Relaxed structures: Pm-3m SrTiO3(100) on Fd-3m C(100)

2 cells of SrTiO3(100) on 5 of C(100), with [01-1] along [01-3]; the film is strained by +2.0% and +2.0% in the plane and −0.9% along its normal. The learned potential PET-MAD placed the film on the substrate, for up to three pairs of terminations. DFT then relaxed up to 6 Å on each side of the interface, with the rest of the substrate held and the rest of the film rigid, and the same atoms of each slab alone.

The interface (80 C, 10 H, 30 O, 10 Sr and 10 Ti atoms), relaxed in r2SCAN+rVV10:
140
Lattice="2.5165 5.0329 0 -5.0329 2.5165 0 0 0 48" pbc="T T F"
H -0.246 1.26 7.267
H -2.762 3.776 7.267
H -0.246 3.776 7.267
H -2.762 6.292 7.267
H -0.246 6.293 7.267
H -1.362 1.256 8.032
H -3.878 3.772 8.032
H -1.362 3.772 8.032
H 1.154 3.772 8.032
H -1.362 6.288 8.032
C -2.368 1.259 8.284
C 0.148 1.259 8.284
C -2.368 3.776 8.284
C 0.148 3.776 8.284
C -2.368 6.292 8.284
C -2.522 2.517 9.119
C -0.005 2.517 9.119
C -2.522 5.034 9.119
C -0.005 5.033 9.119
C 2.511 5.034 9.119
C -3.776 2.517 10.018
C -1.26 2.517 10.018
C 1.256 2.517 10.018
C -1.26 5.033 10.018
C 1.256 5.033 10.018
C -1.258 1.258 10.902
C -3.774 3.774 10.902
C -1.258 3.775 10.902
C 1.259 3.775 10.902
C -1.258 6.291 10.902
C -2.517 1.258 11.79
C 0 1.258 11.79
C -2.517 3.774 11.79
C 0 3.774 11.79
C -2.517 6.291 11.79
C 0 0 12.675
C -2.517 2.517 12.675
C 0 2.517 12.675
C -2.517 5.033 12.675
C 0 5.033 12.675
C -3.775 2.517 13.565
C -1.258 2.517 13.565
C 1.258 2.517 13.565
C -1.258 5.033 13.565
C 1.258 5.033 13.565
C -1.258 1.258 14.455
C -3.775 3.775 14.455
C -1.258 3.775 14.455
C 1.258 3.775 14.455
C -1.258 6.291 14.455
C -2.516 1.258 15.345
C 0 1.258 15.345
C -2.517 3.775 15.345
C 0 3.775 15.345
C -2.517 6.291 15.345
C 0 0 16.234
C -2.517 2.517 16.234
C 0 2.517 16.234
C -2.517 5.033 16.234
C 0 5.033 16.234
C -3.775 2.517 17.124
C -1.258 2.517 17.124
C 1.258 2.517 17.124
C -1.258 5.033 17.124
C 1.258 5.033 17.124
C -1.266 1.261 18.006
C -3.77 3.767 18.019
C -1.263 3.783 18.018
C 1.262 3.774 18.002
C -1.256 6.288 18.019
C -0.009 1.241 18.869
C -2.518 1.285 18.922
C 0.008 3.807 18.872
C -2.512 6.253 18.906
C -2.517 3.772 18.953
C -0.012 2.542 19.681
C 0.012 5.095 19.791
C -2.542 7.47 19.758
C -2.508 2.535 19.879
C -2.516 5.007 19.87
C -1.163 2.547 20.672
C 1.183 2.525 20.696
C 1.254 5.01 20.685
C -3.826 2.486 20.76
C -1.195 5.051 20.756
C -4.368 3.77 21.288
C -0.77 1.256 21.4
C 0.887 3.779 21.534
C -0.817 3.788 21.551
C -1.363 6.282 21.665
O -1.499 3.706 22.801
O -0.694 6.356 22.908
Ti -2.759 5.878 23.207
Ti -1.107 1.831 23.482
O 0.639 2.321 23.721
O 1.806 5.015 23.82
O -1.666 2.009 25.244
Sr -0.115 4.403 25.304
O -2.367 5.463 25.286
Sr -3.842 3.11 25.401
O 0.479 2.465 27.113
O 1.793 4.972 27.099
Ti -2.558 5.666 27.144
Ti -1.358 1.918 27.245
O -2.016 3.692 27.312
O -0.725 6.212 27.302
O -1.359 1.839 29.134
Sr -3.875 3.097 29.134
Sr -0.101 4.355 29.134
O -2.617 5.614 29.134
Ti -1.359 1.839 31.068
O 0.529 2.468 31.068
O -1.988 3.726 31.068
O 1.787 4.984 31.068
Ti -2.617 5.614 31.068
O -0.73 6.243 31.068
O -1.359 1.839 33.002
Sr -3.875 3.097 33.002
Sr -0.101 4.355 33.002
O -2.617 5.614 33.002
Ti -1.359 1.839 34.935
O 0.529 2.468 34.935
O -1.988 3.726 34.935
O 1.787 4.984 34.935
Ti -2.617 5.614 34.935
O -0.73 6.243 34.935
O -1.366 1.835 36.848
Sr -3.863 3.101 36.795
Sr -0.089 4.36 36.795
O -2.624 5.609 36.848
Ti -1.334 1.855 38.846
O 0.523 2.467 38.795
O -1.982 3.726 38.797
O 1.793 4.984 38.797
Ti -2.592 5.629 38.846
O -0.735 6.242 38.795
Sr -3.849 3.113 40.476
Sr -0.074 4.372 40.476
O -1.373 1.829 40.718
O -2.631 5.604 40.718

The slab of Fd-3m C(100) alone (80 C and 10 H atoms), relaxed in r2SCAN+rVV10:
90
Lattice="2.5165 5.0329 0 -5.0329 2.5165 0 0 0 28" pbc="T T F"
H -0.246 1.26 6.859
H -2.762 3.776 6.859
H -0.246 3.776 6.859
H -2.762 6.292 6.859
H -0.246 6.293 6.859
H -1.362 1.256 7.624
H -3.878 3.772 7.624
H -1.362 3.772 7.624
H 1.154 3.772 7.624
H -1.362 6.288 7.624
C -2.368 1.259 7.876
C 0.148 1.259 7.876
C -2.368 3.776 7.876
C 0.148 3.776 7.876
C -2.368 6.292 7.876
C -2.522 2.517 8.711
C -0.005 2.517 8.711
C -2.522 5.034 8.711
C -0.005 5.033 8.711
C 2.511 5.034 8.711
C -3.776 2.517 9.61
C -1.26 2.517 9.61
C 1.256 2.517 9.61
C -1.26 5.033 9.61
C 1.256 5.033 9.61
C -1.258 1.258 10.494
C -3.774 3.774 10.494
C -1.258 3.775 10.494
C 1.259 3.775 10.494
C -1.258 6.291 10.494
C -2.517 1.258 11.382
C 0 1.258 11.382
C -2.517 3.774 11.382
C 0 3.774 11.382
C -2.517 6.291 11.382
C 0 0 12.268
C -2.517 2.517 12.268
C 0 2.517 12.268
C -2.517 5.033 12.268
C 0 5.033 12.268
C -3.775 2.517 13.157
C -1.258 2.517 13.157
C 1.258 2.517 13.157
C -1.258 5.033 13.157
C 1.258 5.033 13.157
C -1.258 1.258 14.047
C -3.775 3.775 14.047
C -1.258 3.775 14.047
C 1.258 3.775 14.047
C -1.258 6.291 14.047
C -2.516 1.258 14.937
C 0 1.258 14.937
C -2.517 3.775 14.937
C 0 3.775 14.937
C -2.517 6.291 14.937
C 0 0 15.826
C -2.517 2.517 15.826
C 0 2.517 15.826
C -2.517 5.033 15.826
C 0 5.033 15.826
C -3.775 2.517 16.716
C -1.258 2.517 16.716
C 1.258 2.517 16.716
C -1.258 5.033 16.716
C 1.258 5.033 16.716
C -1.257 1.261 17.596
C -3.769 3.763 17.612
C -1.263 3.786 17.614
C 1.263 3.772 17.595
C -1.256 6.291 17.61
C -0.002 1.229 18.461
C -2.513 1.298 18.504
C 0.005 3.803 18.459
C -2.517 6.247 18.499
C -2.519 3.777 18.557
C 0.004 2.518 19.263
C 0.027 5.121 19.359
C -2.533 7.456 19.354
C -2.493 2.532 19.47
C -2.529 5.015 19.479
C -3.842 2.467 20.344
C -1.157 2.525 20.3
C 1.164 2.508 20.305
C 1.264 5.037 20.3
C -1.218 5.082 20.365
C -0.699 1.248 20.975
C -4.354 3.753 20.982
C -0.671 3.795 20.972
C 0.71 3.789 20.984
C -1.103 6.307 21.171

The strained slab of Pm-3m SrTiO3(100) alone (30 O, 10 Sr and 10 Ti atoms), relaxed in r2SCAN+rVV10:
50
Lattice="2.5165 5.0329 0 -5.0329 2.5165 0 0 0 30.72" pbc="T T F"
O 0.631 2.472 6.694
O -1.907 3.687 6.694
O 1.868 4.946 6.694
O -0.628 6.247 6.694
Ti -1.453 1.914 6.767
Ti -2.711 5.689 6.767
Sr -3.922 3.15 8.474
Sr -0.147 4.409 8.474
O -1.29 1.831 8.59
O -2.547 5.606 8.59
Ti -1.441 1.91 10.537
O 0.591 2.474 10.526
O -1.934 3.714 10.525
O 1.84 4.972 10.526
Ti -2.7 5.684 10.537
O -0.667 6.249 10.526
O -1.339 1.856 12.447
Sr -3.855 3.114 12.447
Sr -0.081 4.372 12.447
O -2.597 5.631 12.447
Ti -1.339 1.856 14.381
O 0.549 2.485 14.381
O -1.968 3.743 14.381
O 1.807 5.002 14.381
Ti -2.597 5.631 14.381
O -0.71 6.26 14.381
O -1.339 1.856 16.314
Sr -3.855 3.114 16.314
Sr -0.081 4.372 16.314
O -2.597 5.631 16.314
Ti -1.339 1.856 18.248
O 0.549 2.485 18.248
O -1.968 3.743 18.248
O 1.807 5.002 18.248
Ti -2.597 5.631 18.248
O -0.71 6.26 18.248
Sr -3.843 3.119 20.108
Sr -0.069 4.377 20.108
O -1.346 1.852 20.161
O -2.604 5.627 20.161
O 0.543 2.484 22.108
O -1.962 3.744 22.11
O 1.813 5.002 22.11
O -0.715 6.259 22.108
Ti -1.314 1.872 22.159
Ti -2.572 5.647 22.159
Sr -3.829 3.131 23.789
Sr -0.054 4.389 23.789
O -1.353 1.847 24.031
O -2.611 5.621 24.031
